Relaxed structures from a DFT study of an adlayer of CN on Al/Ni-terminated NiAl(110)

They can include metastable forms and reference structures, such as a clean host or a free molecule. Learned potentials proposed many of the starting structures, and made any amorphous part.

A slab (Al32C6N6Ni32), relaxed in rev-vdW-DF2 with the first 32 atoms held:
76
Lattice="9.9787 0 0 -3.3262 9.408 0 0 0 22.5" pbc="T T F"
Ni 0 0 6
Al 2.495 0 6
Ni 4.989 0 6
Al 7.484 0 6
Al -0.832 2.352 6
Ni 1.663 2.352 6
Al 4.158 2.352 6
Ni 6.652 2.352 6
Ni -1.663 4.704 6
Al 0.832 4.704 6
Ni 3.326 4.704 6
Al 5.821 4.704 6
Al -2.495 7.056 6
Ni 0 7.056 6
Al 2.495 7.056 6
Ni 4.989 7.056 6
Al 0.832 1.176 8.037
Ni 3.326 1.176 8.037
Al 5.821 1.176 8.037
Ni 8.316 1.176 8.037
Ni 0 3.528 8.037
Al 2.495 3.528 8.037
Ni 4.989 3.528 8.037
Al 7.484 3.528 8.037
Al -0.832 5.88 8.037
Ni 1.663 5.88 8.037
Al 4.158 5.88 8.037
Ni 6.653 5.88 8.037
Ni -1.663 8.232 8.037
Al 0.832 8.232 8.037
Ni 3.326 8.232 8.037
Al 5.821 8.232 8.037
Al 7.478 0.002 10.017
Al 4.152 2.366 10.025
Al 9.136 2.35 9.985
Al 0.85 4.693 10.015
Al 5.786 4.711 10.001
Al -2.498 7.069 9.998
Al 2.496 7.054 10.046
Al -0.814 9.399 10
Ni 5.007 0.009 10.135
Ni 6.636 2.342 10.133
Ni 8.31 4.705 10.1
Ni 0.032 0.021 10.165
Ni 1.639 2.336 10.179
Ni 3.319 4.709 10.16
Ni 0.008 7.05 10.155
Ni 4.965 7.049 10.161
Ni 3.379 1.171 11.924
Ni 8.321 1.173 11.915
Ni -0.03 3.518 11.905
Ni 6.645 5.862 11.886
Ni -1.629 8.228 11.935
Ni 5.018 3.539 12.016
Ni 1.609 5.864 12.028
Ni 3.378 8.259 12.042
Al 7.401 3.577 12.084
Al -0.791 5.824 12.129
Al 0.962 8.157 12.146
Al 5.776 8.26 12.127
Al 0.852 1.166 12.248
Al 5.781 1.275 12.225
Al 2.589 3.427 12.191
Al 4.071 5.975 12.233
C 8.63 2.719 13.369
C 7.021 7.303 13.364
C 2.219 0.311 13.451
N -0.401 1.958 13.541
N -2.024 6.516 13.512
N -0.082 9.056 13.516
C 4.936 4.494 13.576
C 1.652 4.855 13.559
C 3.163 9.167 13.624
N 1.939 3.847 14.14
N 6.154 0.726 14.243
N 4.653 5.476 14.199

A slab (Al32C6N6Ni32), relaxed in rev-vdW-DF2 with the first 32 atoms held:
76
Lattice="9.9787 0 0 -3.3262 9.408 0 0 0 22.5" pbc="T T F"
Ni 0 0 6
Al 2.495 0 6
Ni 4.989 0 6
Al 7.484 0 6
Al -0.832 2.352 6
Ni 1.663 2.352 6
Al 4.158 2.352 6
Ni 6.652 2.352 6
Ni -1.663 4.704 6
Al 0.832 4.704 6
Ni 3.326 4.704 6
Al 5.821 4.704 6
Al -2.495 7.056 6
Ni 0 7.056 6
Al 2.495 7.056 6
Ni 4.989 7.056 6
Al 0.832 1.176 8.037
Ni 3.326 1.176 8.037
Al 5.821 1.176 8.037
Ni 8.316 1.176 8.037
Ni 0 3.528 8.037
Al 2.495 3.528 8.037
Ni 4.989 3.528 8.037
Al 7.484 3.528 8.037
Al -0.832 5.88 8.037
Ni 1.663 5.88 8.037
Al 4.158 5.88 8.037
Ni 6.653 5.88 8.037
Ni -1.663 8.232 8.037
Al 0.832 8.232 8.037
Ni 3.326 8.232 8.037
Al 5.821 8.232 8.037
Al 2.523 0.001 10.006
Al 7.467 0.006 10.015
Al -0.821 2.341 10.008
Al 4.145 2.335 10.024
Al 0.849 4.707 10.028
Al 5.816 4.712 9.992
Al -2.491 7.048 9.994
Al 2.495 7.051 10.044
Ni 0.005 0.003 10.112
Ni 6.662 2.345 10.139
Ni -1.659 4.713 10.127
Ni 3.313 4.69 10.134
Ni 4.984 7.056 10.142
Ni 1.657 2.358 10.162
Ni 0.025 7.071 10.174
Ni 1.669 9.396 10.163
Ni 8.289 1.172 11.948
Ni 4.942 3.539 11.9
Ni 6.65 5.871 11.927
Ni -1.647 8.232 11.88
Ni 3.283 1.176 12.025
Ni -0.066 3.583 11.971
Ni 3.384 8.223 12.018
Al 0.898 1.101 12.118
Al 7.522 3.497 12.12
Ni 1.639 5.862 12.056
Al 5.775 8.27 12.117
Al 5.716 1.293 12.173
Al 2.524 3.438 12.239
Al -0.771 5.864 12.171
Al 4.071 5.931 12.155
Al 0.931 8.148 12.241
C -0.387 2.415 13.348
C 6.202 4.311 13.381
C 7.094 7.467 13.377
N 5.192 5.005 13.477
N -1.889 6.763 13.505
C 3.398 9.282 13.512
C 3.417 0.231 13.59
C 1.956 5 13.652
N -0.266 1.29 13.799
N 6.489 0.918 14.06
N 0.412 8.665 14.207
N 2.32 4.041 14.267

A slab (Al32C8N8Ni32), relaxed in rev-vdW-DF2 with the first 32 atoms held:
80
Lattice="9.9787 0 0 -3.3262 9.408 0 0 0 22.5" pbc="T T F"
Ni 0 0 6
Al 2.495 0 6
Ni 4.989 0 6
Al 7.484 0 6
Al -0.832 2.352 6
Ni 1.663 2.352 6
Al 4.158 2.352 6
Ni 6.652 2.352 6
Ni -1.663 4.704 6
Al 0.832 4.704 6
Ni 3.326 4.704 6
Al 5.821 4.704 6
Al -2.495 7.056 6
Ni 0 7.056 6
Al 2.495 7.056 6
Ni 4.989 7.056 6
Al 0.832 1.176 8.037
Ni 3.326 1.176 8.037
Al 5.821 1.176 8.037
Ni 8.316 1.176 8.037
Ni 0 3.528 8.037
Al 2.495 3.528 8.037
Ni 4.989 3.528 8.037
Al 7.484 3.528 8.037
Al -0.832 5.88 8.037
Ni 1.663 5.88 8.037
Al 4.158 5.88 8.037
Ni 6.653 5.88 8.037
Ni -1.663 8.232 8.037
Al 0.832 8.232 8.037
Ni 3.326 8.232 8.037
Al 5.821 8.232 8.037
Al 2.493 0 10.005
Al 7.484 0.002 9.997
Al 9.145 2.346 9.995
Al 4.16 2.35 10.004
Al 0.832 4.705 9.993
Al 5.82 4.705 10.003
Al -2.491 7.051 10.006
Al 2.502 7.056 9.995
Ni 3.322 4.702 10.147
Ni 1.655 2.365 10.186
Ni 6.665 2.35 10.213
Ni 8.317 4.691 10.153
Ni 0.022 7.057 10.197
Ni 4.99 7.07 10.2
Ni 1.667 9.4 10.158
Ni 6.648 9.401 10.152
Ni 3.379 1.137 11.883
Ni 4.956 3.552 11.895
Ni 6.696 5.844 11.892
Ni -1.701 8.258 11.89
Ni 8.305 1.176 11.965
Ni 0.01 3.514 11.951
Ni 1.664 5.881 11.955
Ni 3.349 8.221 11.959
Al 0.741 1.252 12.22
Al 2.399 3.586 12.247
Al -0.713 5.804 12.215
Al 4.064 5.947 12.23
Al 5.926 1.101 12.253
Al 7.589 3.457 12.282
Al 0.935 8.152 12.274
Al 5.738 8.291 12.279
C 2.052 0.329 13.383
C 3.723 2.642 13.385
C 5.364 5.005 13.395
C -2.018 6.713 13.393
N 4.72 1.951 13.498
N 6.358 4.312 13.503
N 6.959 7.397 13.492
N -0.308 9.003 13.486
C 8.8 0.773 13.717
C -0.507 3.826 13.715
C 2.151 5.487 13.711
C 2.816 8.541 13.717
N 9.137 0.485 14.809
N -0.874 4.038 14.815
N 2.49 5.192 14.801
N 2.446 8.745 14.817

A slab (Al32C8N8Ni32), relaxed in rev-vdW-DF2 with the first 32 atoms held:
80
Lattice="9.9787 0 0 -3.3262 9.408 0 0 0 22.5" pbc="T T F"
Ni 0 0 6
Al 2.495 0 6
Ni 4.989 0 6
Al 7.484 0 6
Al -0.832 2.352 6
Ni 1.663 2.352 6
Al 4.158 2.352 6
Ni 6.652 2.352 6
Ni -1.663 4.704 6
Al 0.832 4.704 6
Ni 3.326 4.704 6
Al 5.821 4.704 6
Al -2.495 7.056 6
Ni 0 7.056 6
Al 2.495 7.056 6
Ni 4.989 7.056 6
Al 0.832 1.176 8.037
Ni 3.326 1.176 8.037
Al 5.821 1.176 8.037
Ni 8.316 1.176 8.037
Ni 0 3.528 8.037
Al 2.495 3.528 8.037
Ni 4.989 3.528 8.037
Al 7.484 3.528 8.037
Al -0.832 5.88 8.037
Ni 1.663 5.88 8.037
Al 4.158 5.88 8.037
Ni 6.653 5.88 8.037
Ni -1.663 8.232 8.037
Al 0.832 8.232 8.037
Ni 3.326 8.232 8.037
Al 5.821 8.232 8.037
Al 2.491 0.002 10.004
Al 7.479 0.001 9.995
Al -0.834 2.356 9.995
Al 4.156 2.355 10.004
Al 0.827 4.705 9.995
Al 5.817 4.706 10.004
Al 2.493 7.06 9.995
Al 7.482 7.058 10.004
Ni 4.987 0.001 10.147
Ni 8.313 4.705 10.147
Ni 9.967 0.008 10.159
Ni 6.66 2.348 10.189
Ni 1.649 2.363 10.212
Ni 3.315 4.712 10.159
Ni 0.007 7.052 10.188
Ni 4.975 7.067 10.213
Ni 3.354 1.156 11.894
Ni 4.93 3.57 11.885
Ni 6.681 5.86 11.894
Ni -1.722 8.274 11.884
Ni 8.29 1.194 11.952
Ni -0.005 3.531 11.962
Ni 1.638 5.898 11.952
Ni 3.321 8.235 11.962
Al 5.906 1.122 12.241
Al 7.564 3.466 12.245
Al -0.746 5.827 12.24
Al 0.911 8.169 12.244
Al 0.716 1.26 12.261
Al 2.377 3.611 12.265
Al 4.041 5.964 12.262
Al 5.703 8.315 12.265
C 4.583 2.06 13.384
C 6.237 4.401 13.385
C -2.069 6.763 13.384
C -0.416 9.106 13.384
N 1.928 0.408 13.495
N 3.585 2.749 13.495
N 5.255 5.112 13.496
N 6.912 7.453 13.495
C 8.781 0.843 13.717
C -0.527 3.897 13.714
C 2.129 5.547 13.716
C 2.799 8.601 13.714
N 9.113 0.601 14.821
N -0.903 4.154 14.801
N 2.462 5.306 14.82
N 2.424 8.859 14.802

A slab (Al32C8N8Ni32), relaxed in rev-vdW-DF2 with the first 32 atoms held:
80
Lattice="9.9787 0 0 -3.3262 9.408 0 0 0 22.5" pbc="T T F"
Ni 0 0 6
Al 2.495 0 6
Ni 4.989 0 6
Al 7.484 0 6
Al -0.832 2.352 6
Ni 1.663 2.352 6
Al 4.158 2.352 6
Ni 6.652 2.352 6
Ni -1.663 4.704 6
Al 0.832 4.704 6
Ni 3.326 4.704 6
Al 5.821 4.704 6
Al -2.495 7.056 6
Ni 0 7.056 6
Al 2.495 7.056 6
Ni 4.989 7.056 6
Al 0.832 1.176 8.037
Ni 3.326 1.176 8.037
Al 5.821 1.176 8.037
Ni 8.316 1.176 8.037
Ni 0 3.528 8.037
Al 2.495 3.528 8.037
Ni 4.989 3.528 8.037
Al 7.484 3.528 8.037
Al -0.832 5.88 8.037
Ni 1.663 5.88 8.037
Al 4.158 5.88 8.037
Ni 6.653 5.88 8.037
Ni -1.663 8.232 8.037
Al 0.832 8.232 8.037
Ni 3.326 8.232 8.037
Al 5.821 8.232 8.037
Al 7.482 0.001 10.003
Al 4.156 2.347 9.993
Al -0.833 2.353 10.003
Al 0.831 4.702 10.005
Al 5.825 4.707 9.993
Al -2.494 7.062 9.997
Al 2.497 7.056 10.005
Al -0.837 9.405 9.997
Ni 6.647 2.356 10.147
Ni 4.974 0.002 10.198
Ni 1.665 2.345 10.153
Ni 3.34 4.694 10.183
Ni 8.308 4.717 10.199
Ni -0.002 7.058 10.157
Ni 4.996 7.057 10.153
Ni -3.322 9.404 10.217
Ni 8.276 1.204 11.895
Ni 0.041 3.496 11.892
Ni 4.985 3.53 11.949
Ni 1.614 5.914 11.881
Ni 3.37 8.204 11.892
Ni 3.331 1.162 11.958
Ni 6.666 5.878 11.958
Ni -1.68 8.244 11.967
Al 5.716 1.247 12.235
Al 2.606 3.463 12.227
Al 7.382 3.602 12.237
Al 4.256 5.796 12.227
Al 0.928 1.114 12.274
Al -0.931 5.945 12.263
Al 5.911 8.161 12.276
Al 0.737 8.303 12.262
C 7.036 0.329 13.394
C 8.69 2.664 13.394
C 1.296 4.399 13.383
C 2.938 6.719 13.383
N -0.294 1.972 13.504
N 0.283 5.066 13.485
N 1.972 7.453 13.485
N 4.694 9.029 13.503
C 2.823 1.517 13.718
C 5.48 3.179 13.713
C 6.159 6.238 13.717
C -1.16 7.872 13.718
N 2.473 1.768 14.814
N 5.835 2.928 14.808
N 5.803 6.484 14.813
N -0.807 7.621 14.814

A slab (Al32C8N8Ni32), relaxed in rev-vdW-DF2 with the first 32 atoms held:
80
Lattice="9.9787 0 0 -3.3262 9.408 0 0 0 22.5" pbc="T T F"
Ni 0 0 6
Al 2.495 0 6
Ni 4.989 0 6
Al 7.484 0 6
Al -0.832 2.352 6
Ni 1.663 2.352 6
Al 4.158 2.352 6
Ni 6.652 2.352 6
Ni -1.663 4.704 6
Al 0.832 4.704 6
Ni 3.326 4.704 6
Al 5.821 4.704 6
Al -2.495 7.056 6
Ni 0 7.056 6
Al 2.495 7.056 6
Ni 4.989 7.056 6
Al 0.832 1.176 8.037
Ni 3.326 1.176 8.037
Al 5.821 1.176 8.037
Ni 8.316 1.176 8.037
Ni 0 3.528 8.037
Al 2.495 3.528 8.037
Ni 4.989 3.528 8.037
Al 7.484 3.528 8.037
Al -0.832 5.88 8.037
Ni 1.663 5.88 8.037
Al 4.158 5.88 8.037
Ni 6.653 5.88 8.037
Ni -1.663 8.232 8.037
Al 0.832 8.232 8.037
Ni 3.326 8.232 8.037
Al 5.821 8.232 8.037
Al 4.154 2.354 10.005
Al 9.143 2.353 9.994
Al 0.834 4.701 9.994
Al 5.824 4.702 10.005
Al 2.491 7.057 9.994
Al 7.481 7.058 10.005
Al -0.828 9.406 10.005
Al 4.16 9.405 9.994
Ni 0.003 0.01 10.152
Ni 4.998 0.006 10.152
Ni 1.644 2.346 10.197
Ni 6.653 2.332 10.197
Ni -1.655 4.71 10.152
Ni 3.329 4.714 10.152
Ni 0.001 7.035 10.197
Ni 4.97 7.05 10.197
Ni 3.367 1.146 11.89
Ni 4.948 3.556 11.89
Ni 6.693 5.85 11.89
Ni -1.705 8.26 11.89
Ni 8.305 1.182 11.956
Ni 0.009 3.52 11.956
Ni 1.653 5.886 11.956
Ni 3.336 8.224 11.956
Al 7.587 3.447 12.213
Al 2.384 3.598 12.213
Al 0.934 8.151 12.213
Al 5.71 8.302 12.213
Al 5.913 1.111 12.284
Al 0.739 1.241 12.284
Al -0.739 5.815 12.284
Al 4.065 5.945 12.284
C 3.69 2.692 13.391
C 6.297 4.376 13.391
C 7.016 7.396 13.391
C -0.355 9.08 13.391
N 1.993 0.389 13.493
N 4.692 2.009 13.493
N 5.319 5.093 13.493
N -1.961 6.713 13.493
C 8.851 0.874 13.713
C -0.463 3.932 13.713
C 2.198 5.578 13.713
C 2.863 8.636 13.713
N 9.24 0.668 14.806
N -0.787 4.23 14.806
N 2.587 5.372 14.806
N 2.539 8.934 14.806

A slab (Al32C9N9Ni32), relaxed in rev-vdW-DF2 with the first 32 atoms held:
82
Lattice="9.9787 0 0 -3.3262 9.408 0 0 0 22.5" pbc="T T F"
Ni 0 0 6
Al 2.495 0 6
Ni 4.989 0 6
Al 7.484 0 6
Al -0.832 2.352 6
Ni 1.663 2.352 6
Al 4.158 2.352 6
Ni 6.652 2.352 6
Ni -1.663 4.704 6
Al 0.832 4.704 6
Ni 3.326 4.704 6
Al 5.821 4.704 6
Al -2.495 7.056 6
Ni 0 7.056 6
Al 2.495 7.056 6
Ni 4.989 7.056 6
Al 0.832 1.176 8.037
Ni 3.326 1.176 8.037
Al 5.821 1.176 8.037
Ni 8.316 1.176 8.037
Ni 0 3.528 8.037
Al 2.495 3.528 8.037
Ni 4.989 3.528 8.037
Al 7.484 3.528 8.037
Al -0.832 5.88 8.037
Ni 1.663 5.88 8.037
Al 4.158 5.88 8.037
Ni 6.653 5.88 8.037
Ni -1.663 8.232 8.037
Al 0.832 8.232 8.037
Ni 3.326 8.232 8.037
Al 5.821 8.232 8.037
Al 7.489 0.015 9.973
Al -0.806 2.329 9.976
Al 4.198 2.401 10.039
Al 0.818 4.694 9.97
Al 5.807 4.711 9.987
Al 7.456 7.002 10.037
Al 2.466 7.084 9.983
Al -0.821 9.399 10.017
Ni 1.703 2.349 10.139
Ni -3.308 9.371 10.147
Ni 4.995 0.039 10.17
Ni 6.702 2.374 10.222
Ni 8.306 4.638 10.217
Ni 3.303 4.739 10.176
Ni -0.029 7.039 10.16
Ni 4.958 7.071 10.182
Ni 3.369 1.195 11.885
Ni 8.33 1.189 11.908
Ni -0.001 3.501 11.901
Ni 1.633 5.866 11.9
Ni -1.671 8.184 11.891
Ni 3.334 8.272 11.909
Ni 5.173 3.651 12.006
Ni 6.578 5.692 11.992
Al 0.744 1.24 12.222
Al 2.396 3.607 12.221
Al -0.734 5.758 12.249
Al 3.947 6.027 12.247
Al 5.716 8.304 12.244
Al 5.96 1.129 12.282
Al 0.944 8.147 12.267
Al 7.626 3.446 12.523
C 2.072 0.32 13.344
C 3.772 2.719 13.303
C 5.363 5.01 13.403
C -2.09 6.647 13.353
N 6.913 7.373 13.398
N 4.778 2.053 13.466
N -0.276 9.018 13.454
C 8.832 0.713 13.639
C 0.633 3.208 13.629
C 1.094 6.171 13.656
C 2.876 8.674 13.668
N 4.595 5.581 14.131
C 7.55 3.539 14.468
N 9.172 0.336 14.704
N 1.159 3.046 14.672
N 0.653 6.352 14.734
N 2.573 9.008 14.757
N 7.444 3.662 15.624

A slab (Al32C9N9Ni32), relaxed in rev-vdW-DF2 with the first 32 atoms held:
82
Lattice="9.9787 0 0 -3.3262 9.408 0 0 0 22.5" pbc="T T F"
Ni 0 0 6
Al 2.495 0 6
Ni 4.989 0 6
Al 7.484 0 6
Al -0.832 2.352 6
Ni 1.663 2.352 6
Al 4.158 2.352 6
Ni 6.652 2.352 6
Ni -1.663 4.704 6
Al 0.832 4.704 6
Ni 3.326 4.704 6
Al 5.821 4.704 6
Al -2.495 7.056 6
Ni 0 7.056 6
Al 2.495 7.056 6
Ni 4.989 7.056 6
Al 0.832 1.176 8.037
Ni 3.326 1.176 8.037
Al 5.821 1.176 8.037
Ni 8.316 1.176 8.037
Ni 0 3.528 8.037
Al 2.495 3.528 8.037
Ni 4.989 3.528 8.037
Al 7.484 3.528 8.037
Al -0.832 5.88 8.037
Ni 1.663 5.88 8.037
Al 4.158 5.88 8.037
Ni 6.653 5.88 8.037
Ni -1.663 8.232 8.037
Al 0.832 8.232 8.037
Ni 3.326 8.232 8.037
Al 5.821 8.232 8.037
Al 2.53 0.05 10.037
Al 9.129 2.344 9.972
Al 4.14 2.364 9.986
Al 0.797 4.729 9.983
Al 5.785 4.654 10.037
Al -2.488 7.051 10.019
Al 2.497 7.076 9.972
Al 4.182 9.391 9.974
Ni 5.035 0.034 10.21
Ni 6.636 2.298 10.21
Ni 1.631 2.386 10.19
Ni 3.284 4.723 10.19
Ni 8.277 4.689 10.151
Ni 5.003 7.027 10.157
Ni 0.001 7.098 10.151
Ni -3.294 9.405 10.157
Ni 8.286 1.162 11.903
Ni -0.052 3.521 11.907
Ni 6.63 5.844 11.887
Ni 1.652 5.932 11.907
Ni -1.636 8.265 11.887
Ni 3.33 8.265 11.903
Ni 3.475 1.315 11.996
Ni 4.908 3.342 11.995
Al 0.708 1.27 12.241
Al -0.732 5.81 12.234
Al 4.029 5.966 12.241
Al 7.558 3.425 12.254
Al 2.265 3.691 12.255
Al 0.954 8.197 12.254
Al 5.718 8.305 12.259
Al 5.928 1.101 12.541
N 1.979 0.459 13.398
C 3.699 2.677 13.4
C 6.206 4.331 13.356
N 5.217 5.038 13.398
C -2.052 6.743 13.356
N 6.939 7.441 13.45
C -0.351 9.17 13.355
C 8.904 0.868 13.637
C 3.813 7.781 13.637
C -0.599 3.828 13.659
C 1.181 6.345 13.659
N 2.912 3.233 14.122
C 5.84 1.167 14.487
N 9.371 0.707 14.707
N -1.047 4.018 14.733
N 0.852 6.705 14.733
N 4.121 7.396 14.708
N 5.705 1.267 15.642

A slab (Al32C9N9Ni32), relaxed in rev-vdW-DF2 with the first 32 atoms held:
82
Lattice="9.9787 0 0 -3.3262 9.408 0 0 0 22.5" pbc="T T F"
Ni 0 0 6
Al 2.495 0 6
Ni 4.989 0 6
Al 7.484 0 6
Al -0.832 2.352 6
Ni 1.663 2.352 6
Al 4.158 2.352 6
Ni 6.652 2.352 6
Ni -1.663 4.704 6
Al 0.832 4.704 6
Ni 3.326 4.704 6
Al 5.821 4.704 6
Al -2.495 7.056 6
Ni 0 7.056 6
Al 2.495 7.056 6
Ni 4.989 7.056 6
Al 0.832 1.176 8.037
Ni 3.326 1.176 8.037
Al 5.821 1.176 8.037
Ni 8.316 1.176 8.037
Ni 0 3.528 8.037
Al 2.495 3.528 8.037
Ni 4.989 3.528 8.037
Al 7.484 3.528 8.037
Al -0.832 5.88 8.037
Ni 1.663 5.88 8.037
Al 4.158 5.88 8.037
Ni 6.653 5.88 8.037
Ni -1.663 8.232 8.037
Al 0.832 8.232 8.037
Ni 3.326 8.232 8.037
Al 5.821 8.232 8.037
Al 7.489 0.015 9.973
Al -0.806 2.329 9.976
Al 4.198 2.401 10.039
Al 0.818 4.695 9.971
Al 5.806 4.712 9.987
Al 7.455 7.002 10.037
Al 2.466 7.083 9.983
Al -0.822 9.399 10.017
Ni 1.703 2.349 10.139
Ni -3.309 9.371 10.147
Ni 4.994 0.039 10.169
Ni 6.702 2.374 10.221
Ni 8.305 4.638 10.216
Ni 3.303 4.739 10.176
Ni -0.03 7.04 10.159
Ni 4.958 7.071 10.183
Ni 3.367 1.193 11.884
Ni 8.331 1.189 11.908
Ni -0.003 3.501 11.9
Ni 1.633 5.866 11.9
Ni -1.671 8.184 11.89
Ni 3.334 8.272 11.909
Ni 5.175 3.65 12.006
Ni 6.58 5.69 11.993
Al 0.745 1.241 12.22
Al 2.395 3.607 12.221
Al -0.735 5.759 12.247
Al 3.948 6.027 12.248
Al 5.716 8.303 12.243
Al 5.96 1.128 12.279
Al 0.944 8.147 12.268
Al 7.627 3.445 12.527
C 2.071 0.32 13.345
C 3.771 2.719 13.301
C 5.365 5.008 13.404
C -2.09 6.648 13.354
N 6.913 7.373 13.398
N 4.775 2.049 13.463
N -0.278 9.016 13.455
C 8.831 0.711 13.639
C 0.631 3.208 13.628
C 1.09 6.167 13.656
C 2.874 8.672 13.668
N 4.594 5.58 14.13
C 7.542 3.523 14.473
N 9.167 0.335 14.705
N 1.157 3.044 14.671
N 0.645 6.342 14.733
N 2.57 8.997 14.759
N 7.425 3.631 15.63

A slab (Al32C9N9Ni32), relaxed in rev-vdW-DF2 with the first 32 atoms held:
82
Lattice="9.9787 0 0 -3.3262 9.408 0 0 0 22.5" pbc="T T F"
Ni 0 0 6
Al 2.495 0 6
Ni 4.989 0 6
Al 7.484 0 6
Al -0.832 2.352 6
Ni 1.663 2.352 6
Al 4.158 2.352 6
Ni 6.652 2.352 6
Ni -1.663 4.704 6
Al 0.832 4.704 6
Ni 3.326 4.704 6
Al 5.821 4.704 6
Al -2.495 7.056 6
Ni 0 7.056 6
Al 2.495 7.056 6
Ni 4.989 7.056 6
Al 0.832 1.176 8.037
Ni 3.326 1.176 8.037
Al 5.821 1.176 8.037
Ni 8.316 1.176 8.037
Ni 0 3.528 8.037
Al 2.495 3.528 8.037
Ni 4.989 3.528 8.037
Al 7.484 3.528 8.037
Al -0.832 5.88 8.037
Ni 1.663 5.88 8.037
Al 4.158 5.88 8.037
Ni 6.653 5.88 8.037
Ni -1.663 8.232 8.037
Al 0.832 8.232 8.037
Ni 3.326 8.232 8.037
Al 5.821 8.232 8.037
Al 2.532 0.051 10.042
Al 9.13 2.339 9.97
Al 4.141 2.362 9.988
Al 0.8 4.733 9.982
Al 5.789 4.652 10.037
Al -2.486 7.048 10.016
Al 2.501 7.076 9.972
Al 4.181 9.386 9.977
Ni 8.279 4.682 10.15
Ni -3.293 9.4 10.148
Ni 5.034 0.026 10.222
Ni 6.639 2.291 10.218
Ni 1.637 2.391 10.175
Ni 3.29 4.722 10.182
Ni 5.009 7.027 10.159
Ni 0.007 7.102 10.159
Ni 8.301 1.152 11.903
Ni -0.042 3.515 11.897
Ni 6.636 5.84 11.886
Ni 1.666 5.931 11.905
Ni -1.637 8.253 11.886
Ni 3.333 8.255 11.911
Ni 3.509 1.303 12.006
Ni 4.914 3.343 11.994
Al 0.721 1.266 12.21
Al 2.274 3.683 12.245
Al -0.719 5.795 12.22
Al 4.039 5.958 12.237
Al 7.568 3.42 12.258
Al 0.953 8.191 12.284
Al 5.731 8.298 12.269
Al 5.955 1.1 12.537
C 2.093 0.391 13.302
C 3.695 2.666 13.402
C 6.211 4.324 13.356
N 5.223 5.032 13.402
C -2.032 6.716 13.353
N 6.971 7.432 13.447
N -0.242 9.113 13.465
C 8.934 0.853 13.631
C 3.834 7.78 13.643
C -0.587 3.811 13.652
C 1.203 6.333 13.664
N 2.921 3.236 14.125
C 5.87 1.183 14.483
N 9.449 0.694 14.68
N -1.041 3.99 14.726
N 4.158 7.412 14.716
N 0.887 6.662 14.75
N 5.751 1.297 15.639

A slab (Al32C10N10Ni32), relaxed in rev-vdW-DF2 with the first 32 atoms held:
84
Lattice="9.9787 0 0 -3.3262 9.408 0 0 0 22.5" pbc="T T F"
Ni 0 0 6
Al 2.495 0 6
Ni 4.989 0 6
Al 7.484 0 6
Al -0.832 2.352 6
Ni 1.663 2.352 6
Al 4.158 2.352 6
Ni 6.652 2.352 6
Ni -1.663 4.704 6
Al 0.832 4.704 6
Ni 3.326 4.704 6
Al 5.821 4.704 6
Al -2.495 7.056 6
Ni 0 7.056 6
Al 2.495 7.056 6
Ni 4.989 7.056 6
Al 0.832 1.176 8.037
Ni 3.326 1.176 8.037
Al 5.821 1.176 8.037
Ni 8.316 1.176 8.037
Ni 0 3.528 8.037
Al 2.495 3.528 8.037
Ni 4.989 3.528 8.037
Al 7.484 3.528 8.037
Al -0.832 5.88 8.037
Ni 1.663 5.88 8.037
Al 4.158 5.88 8.037
Ni 6.653 5.88 8.037
Ni -1.663 8.232 8.037
Al 0.832 8.232 8.037
Ni 3.326 8.232 8.037
Al 5.821 8.232 8.037
Al 7.448 0.033 10.002
Ni 9.925 0.018 10.04
Al 4.126 2.33 9.988
Al 9.128 2.321 10.021
Al 0.828 4.668 10.01
Al 5.809 4.766 10.033
Al -2.445 7.1 10.013
Al 2.571 7.089 10.004
Ni 1.615 2.353 10.096
Ni 6.601 2.396 10.105
Ni 3.316 4.683 10.148
Ni -1.669 4.768 10.102
Ni 0.102 7.015 10.085
Al -0.927 9.384 10.138
Ni 1.554 9.344 10.181
Ni 5.083 7.143 10.276
Ni 3.335 1.159 11.935
Ni 4.91 3.529 11.89
Ni 1.696 5.937 11.879
Ni 8.191 1.239 12.034
Ni -0.061 3.421 11.969
Ni 6.801 6.043 11.994
Ni 3.462 8.277 11.98
Ni 0.857 1.06 12.071
Al 5.838 1.111 12.105
Al 7.522 3.505 12.083
Al -0.669 5.748 12.141
Al 4.076 5.968 12.204
Al 2.279 3.514 12.256
Al 5.964 8.43 12.339
Al 0.641 8.213 12.383
C -2.102 7.184 12.942
N -0.985 7.572 13.219
C 6.298 4.448 13.314
N 4.681 1.949 13.414
C 3.658 2.629 13.371
N 5.332 5.18 13.433
C -0.461 4.139 13.638
C 2.208 5.501 13.624
C 2.547 8.432 13.564
C 7.974 1.525 13.816
C 1.044 1.067 13.853
N 1.554 8.528 14.218
C 5.708 8.149 14.354
N -0.801 4.739 14.599
N 2.554 5.21 14.714
N 0.941 1.153 15.034
N 8.052 1.597 14.995
N 5.735 8.441 15.488
Al 9.398 0.829 16.077
C 9.41 1.197 17.947
N 9.415 1.422 19.087
